Relaxed structures from a DFT study of CH2 adsorbed on Si-terminated Mo3Si(110)

They can include metastable forms and reference structures, such as a clean host or a free molecule. Learned potentials proposed many of the starting structures, and made any amorphous part.

A slab (CH2Mo48Si24), relaxed in rev-vdW-DF2 with the first 32 atoms held:
75
Lattice="11.9807 0 0 -3.9936 11.2955 0 0 0 22.5" pbc="T T F"
Si 5.99 0 6
Si 9.984 1.412 6
Si 1.997 2.824 6
Si 5.99 4.236 6
Si -1.997 5.648 6
Si 1.997 7.06 6
Si 5.99 8.472 6
Si -1.997 9.884 6
Mo 0.499 0.706 6.865
Mo 3.494 0.706 6.865
Mo -0.499 3.53 6.865
Mo 8.486 3.53 6.865
Mo 4.493 6.354 6.865
Mo 7.488 6.354 6.865
Mo 0.499 9.178 6.865
Mo 3.494 9.178 6.865
Mo 7.987 0.706 7.729
Mo 5.99 2.118 7.729
Mo 3.994 3.53 7.729
Mo 1.997 4.942 7.729
Mo 0 6.354 7.729
Mo -1.997 7.766 7.729
Mo 7.987 9.178 7.729
Mo 5.99 10.589 7.729
Mo 1.498 2.118 8.594
Mo 10.483 2.118 8.594
Mo 6.489 4.942 8.594
Mo 9.485 4.942 8.594
Mo 2.496 7.766 8.594
Mo 5.491 7.766 8.594
Mo -1.498 10.589 8.594
Mo 1.498 10.589 8.594
Si 0.007 0.007 9.435
Si 3.986 1.396 9.436
Si 7.994 2.824 9.444
Si -0.01 4.23 9.425
Si 4.008 5.661 9.442
Si 7.97 7.044 9.446
Si 0.004 8.477 9.432
Si 3.987 9.877 9.444
Mo 9.432 0.625 10.312
Mo 5.454 3.441 10.314
Mo 2.56 3.621 10.315
Mo 1.437 6.27 10.316
Mo -1.444 6.437 10.322
Mo -2.56 9.09 10.318
Mo 6.531 9.267 10.325
Mo 6.551 0.774 10.353
Mo 0.013 2.136 11.132
Mo 1.985 9.171 11.148
Mo 1.987 0.706 11.155
Mo 9.975 3.535 11.15
Mo 7.976 4.933 11.177
Mo 5.982 6.349 11.175
Mo 3.988 7.771 11.17
Mo -0.036 10.566 11.153
Mo 4.411 2.06 12.067
Mo 0.447 4.88 12.101
Mo 3.541 5.004 12.108
Mo 8.428 7.702 12.112
Mo -0.463 7.828 12.107
Mo 4.429 10.545 12.13
Mo 7.533 10.67 12.106
Mo 7.575 2.099 12.186
Si 5.868 0.003 12.727
Si 10.031 1.382 12.665
Si 2.025 2.896 12.686
Si 5.95 4.132 12.698
Si -1.961 5.711 12.69
Si 1.946 6.998 12.686
Si 6.021 8.551 12.702
Si -2.069 9.812 12.692
C 7.27 0.524 13.825
H 4.053 11.021 14.117
H 7.072 1.02 14.784

A slab (CH2Mo48Si24), relaxed in rev-vdW-DF2 with the first 32 atoms held:
75
Lattice="11.9807 0 0 -3.9936 11.2955 0 0 0 22.5" pbc="T T F"
Si 5.99 0 6
Si 9.984 1.412 6
Si 1.997 2.824 6
Si 5.99 4.236 6
Si -1.997 5.648 6
Si 1.997 7.06 6
Si 5.99 8.472 6
Si -1.997 9.884 6
Mo 0.499 0.706 6.865
Mo 3.494 0.706 6.865
Mo -0.499 3.53 6.865
Mo 8.486 3.53 6.865
Mo 4.493 6.354 6.865
Mo 7.488 6.354 6.865
Mo 0.499 9.178 6.865
Mo 3.494 9.178 6.865
Mo 7.987 0.706 7.729
Mo 5.99 2.118 7.729
Mo 3.994 3.53 7.729
Mo 1.997 4.942 7.729
Mo 0 6.354 7.729
Mo -1.997 7.766 7.729
Mo 7.987 9.178 7.729
Mo 5.99 10.589 7.729
Mo 1.498 2.118 8.594
Mo 10.483 2.118 8.594
Mo 6.489 4.942 8.594
Mo 9.485 4.942 8.594
Mo 2.496 7.766 8.594
Mo 5.491 7.766 8.594
Mo -1.498 10.589 8.594
Mo 1.498 10.589 8.594
Si 0.008 0.009 9.438
Si 3.988 1.395 9.438
Si 7.997 2.837 9.43
Si 0.002 4.239 9.438
Si 3.998 5.668 9.448
Si 7.975 7.046 9.44
Si -0.002 8.477 9.437
Si 3.995 9.872 9.428
Mo 9.426 0.617 10.319
Mo 6.552 0.798 10.316
Mo 5.433 3.447 10.314
Mo 2.563 3.61 10.306
Mo -1.453 6.434 10.315
Mo -2.546 9.087 10.312
Mo 6.548 9.259 10.32
Mo 1.435 6.307 10.38
Mo 2.021 9.201 11.11
Mo 1.995 0.699 11.158
Mo -0.003 2.108 11.151
Mo 9.97 3.518 11.151
Mo 7.987 4.934 11.16
Mo 5.99 6.351 11.168
Mo 4.005 7.783 11.168
Mo 0.005 10.581 11.16
Mo 0.394 4.798 12.031
Mo 4.452 2.054 12.102
Mo 7.533 2.181 12.104
Mo 3.525 4.989 12.106
Mo 8.465 7.693 12.102
Mo 4.45 10.523 12.112
Mo 7.542 10.654 12.105
Mo -0.38 7.896 12.162
Si 6.037 0.054 12.68
Si 9.937 1.341 12.685
Si 2.043 2.881 12.682
Si 5.939 4.173 12.686
Si -1.935 5.716 12.693
Si 6.054 8.533 12.691
Si -2.036 9.814 12.7
Si 2.043 7.022 12.789
C 0.778 7.659 14.025
H 1.032 8.626 14.485
H 0.457 6.916 14.765

A slab (CH2Mo48Si24), relaxed in rev-vdW-DF2 with the first 32 atoms held:
75
Lattice="11.9807 0 0 -3.9936 11.2955 0 0 0 22.5" pbc="T T F"
Si 5.99 0 6
Si 9.984 1.412 6
Si 1.997 2.824 6
Si 5.99 4.236 6
Si -1.997 5.648 6
Si 1.997 7.06 6
Si 5.99 8.472 6
Si -1.997 9.884 6
Mo 0.499 0.706 6.865
Mo 3.494 0.706 6.865
Mo -0.499 3.53 6.865
Mo 8.486 3.53 6.865
Mo 4.493 6.354 6.865
Mo 7.488 6.354 6.865
Mo 0.499 9.178 6.865
Mo 3.494 9.178 6.865
Mo 7.987 0.706 7.729
Mo 5.99 2.118 7.729
Mo 3.994 3.53 7.729
Mo 1.997 4.942 7.729
Mo 0 6.354 7.729
Mo -1.997 7.766 7.729
Mo 7.987 9.178 7.729
Mo 5.99 10.589 7.729
Mo 1.498 2.118 8.594
Mo 10.483 2.118 8.594
Mo 6.489 4.942 8.594
Mo 9.485 4.942 8.594
Mo 2.496 7.766 8.594
Mo 5.491 7.766 8.594
Mo -1.498 10.589 8.594
Mo 1.498 10.589 8.594
Si 0.006 0.009 9.436
Si 3.989 1.394 9.432
Si 7.99 2.828 9.431
Si -0.014 4.221 9.44
Si 4 5.656 9.436
Si 7.977 7.042 9.44
Si 0.009 8.485 9.442
Si 3.978 9.873 9.432
Mo 9.423 0.634 10.308
Mo 5.444 3.448 10.308
Mo 2.553 3.615 10.319
Mo 1.433 6.272 10.317
Mo -1.44 6.435 10.323
Mo -2.551 9.089 10.317
Mo 6.551 9.259 10.319
Mo 6.551 0.792 10.365
Mo 1.985 0.699 11.158
Mo -0.006 2.11 11.155
Mo 9.968 3.514 11.169
Mo 7.978 4.921 11.169
Mo 5.985 6.345 11.156
Mo 3.99 7.752 11.158
Mo 1.998 9.175 11.168
Mo -0.003 10.59 11.168
Mo 4.401 2.068 12.041
Mo 4.476 10.487 12.042
Mo 0.447 4.879 12.106
Mo 3.533 5.003 12.111
Mo 8.444 7.696 12.107
Mo -0.457 7.826 12.111
Mo 7.533 10.647 12.111
Mo 7.531 2.177 12.224
Si 5.998 0.012 12.732
Si 9.953 1.332 12.688
Si 2.017 2.89 12.685
Si 5.925 4.179 12.689
Si -1.956 5.705 12.69
Si 1.947 6.987 12.689
Si 6.045 8.513 12.686
Si -2.049 9.812 12.689
C 6.795 1.127 14.055
H 7.538 0.616 14.684
H 6.07 1.656 14.69

A slab (CH2Mo48Si24), relaxed in rev-vdW-DF2 with the first 32 atoms held:
75
Lattice="11.9807 0 0 -3.9936 11.2955 0 0 0 22.5" pbc="T T F"
Si 5.99 0 6
Si 9.984 1.412 6
Si 1.997 2.824 6
Si 5.99 4.236 6
Si -1.997 5.648 6
Si 1.997 7.06 6
Si 5.99 8.472 6
Si -1.997 9.884 6
Mo 0.499 0.706 6.865
Mo 3.494 0.706 6.865
Mo -0.499 3.53 6.865
Mo 8.486 3.53 6.865
Mo 4.493 6.354 6.865
Mo 7.488 6.354 6.865
Mo 0.499 9.178 6.865
Mo 3.494 9.178 6.865
Mo 7.987 0.706 7.729
Mo 5.99 2.118 7.729
Mo 3.994 3.53 7.729
Mo 1.997 4.942 7.729
Mo 0 6.354 7.729
Mo -1.997 7.766 7.729
Mo 7.987 9.178 7.729
Mo 5.99 10.589 7.729
Mo 1.498 2.118 8.594
Mo 10.483 2.118 8.594
Mo 6.489 4.942 8.594
Mo 9.485 4.942 8.594
Mo 2.496 7.766 8.594
Mo 5.491 7.766 8.594
Mo -1.498 10.589 8.594
Mo 1.498 10.589 8.594
Si 0.007 0.013 9.43
Si 3.986 1.409 9.436
Si -0.008 4.231 9.427
Si 4 5.657 9.44
Si 0.008 8.485 9.434
Si 3.99 9.869 9.436
Si 7.996 2.85 9.455
Si 7.983 7.029 9.451
Mo 9.421 0.632 10.321
Mo 6.55 0.777 10.295
Mo 2.542 3.618 10.309
Mo 1.434 6.276 10.317
Mo -1.447 6.441 10.315
Mo -2.562 9.092 10.317
Mo 6.553 9.26 10.316
Mo 5.443 3.457 10.354
Mo 10.019 3.536 11.143
Mo 5.995 6.363 11.142
Mo 1.989 0.693 11.153
Mo 0.015 2.121 11.156
Mo 3.992 7.768 11.156
Mo 1.998 9.188 11.161
Mo 0.004 10.588 11.157
Mo 7.985 4.921 11.26
Mo 4.414 2.024 12.063
Mo 7.606 2.191 12.077
Mo 0.458 4.875 12.101
Mo 3.496 5.019 12.113
Mo 8.451 7.722 12.121
Mo -0.441 7.853 12.098
Mo 4.446 10.527 12.101
Mo 7.533 10.652 12.099
Si 6.048 0.093 12.687
Si 9.971 1.344 12.688
Si 2.036 2.885 12.68
Si -1.913 5.752 12.687
Si 1.946 7.014 12.693
Si 6.032 8.526 12.687
Si -2.041 9.821 12.687
Si 5.758 4.185 12.799
C 7.474 4.131 13.447
H 7.908 3.177 13.893
H 7.814 4.899 14.15
